Relaxed crystal structures

Mn2GaTaO6 (R3), relaxed in r2SCAN+U:
{"group": "R3", "cell": {"a": 5.259, "c": 13.717}, "sites": [["Mn", "3a", 0, 0, 0], ["Mn", "3a", 0, 0, 0.4948], ["Ga", "3a", 0, 0, 0.7205], ["Ta", "3a", 0, 0, 0.2192], ["O", "9b", 0.0591, 0.3439, 0.2908], ["O", "9b", 0.0595, 0.7131, 0.7901]]}
